Relaxed surfaces of Te21BeCaBi12 (R3)

Miller indices refer to the conventional cell with roughly a = 11.5 Å, c = 30.4 Å. A slab's termination, or an adsorbate's site, needn't be the most stable one. Unless it was free, the lattice is the bulk crystal's, which may come from another functional.

A (0001) slab (1 Be, 12 Bi, 1 Ca and 21 Te atoms), relaxed in r2SCAN+rVV10 with the first 7 atoms held:
35
Lattice="11.5143 0 0 -5.7571 9.9717 0 0 0 22.6118" pbc="T T F"
Te 7.342 1.456 11.328
Te 3.347 2.886 11.328
Te 6.583 5.63 11.328
Te 0 0 11.389
Te -0.828 4.26 11.354
Te 2.482 7.125 11.354
Te -1.654 8.559 11.354
Te 5.757 3.324 7.52
Te 2.452 0.414 7.585
Te 9.93 1.916 7.585
Te 1.659 4.69 7.553
Te -2.525 6.19 7.553
Te 4.89 7.642 7.585
Te 0.866 9.064 7.553
Bi 4.948 0.92 9.194
Bi 8.244 3.825 9.194
Bi 4.08 5.227 9.194
Bi 0.96 2.398 9.338
Bi -4.161 7.941 9.338
Bi 3.201 9.604 9.338
Ca 0 6.648 9.397
Bi 2.487 0.559 13.359
Bi 9.786 1.874 13.359
Bi 1.674 4.712 13.364
Bi -2.513 6.166 13.364
Bi 4.998 7.538 13.359
Bi 0.839 9.065 13.364
Be 5.757 3.324 14.555
Te 5 1.106 15.05
Te 8.057 3.777 15.05
Te 4.215 5.089 15.05
Te 0.773 2.379 15.086
Te 0 6.648 15.058
Te -4.083 8.113 15.086
Te 3.31 9.451 15.086
